Relaxed surfaces of Ba4ZnSi3 (Amm2)

Miller indices refer to the conventional cell with roughly a = 8.6 Å, b = 5.0 Å, c = 12.4 Å. A slab's termination, or an adsorbate's site, needn't be the most stable one. Unless it was free, the lattice is the bulk crystal's, which may come from another functional.

A (001) slab (12 Ba, 9 Si and 3 Zn atoms), relaxed in r2SCAN with the first 8 atoms held:
24
Lattice="4.9843 0 0 0 8.5397 0 0 0 31.6025" pbc="T T F"
Ba 2.492 0 14.101
Ba 2.492 4.27 14.074
Si 0 2.188 15.092
Si 0 6.352 15.092
Si 0 4.27 16.422
Zn 0 0 16.496
Ba 2.492 2.214 17.528
Ba 2.492 6.326 17.528
Ba 0 0 7.826
Ba 0 4.27 7.9
Si 2.492 2.149 8.953
Si 2.492 6.39 8.953
Si 2.492 4.27 10.238
Zn 2.492 0 10.313
Ba 0 2.218 11.376
Ba 0 6.322 11.376
Ba 0 4.27 20.242
Ba 0 0 20.263
Si 2.492 2.19 21.265
Si 2.492 6.35 21.265
Zn 2.492 0 22.592
Si 2.492 4.27 22.571
Ba 0 2.232 23.735
Ba 0 6.308 23.735
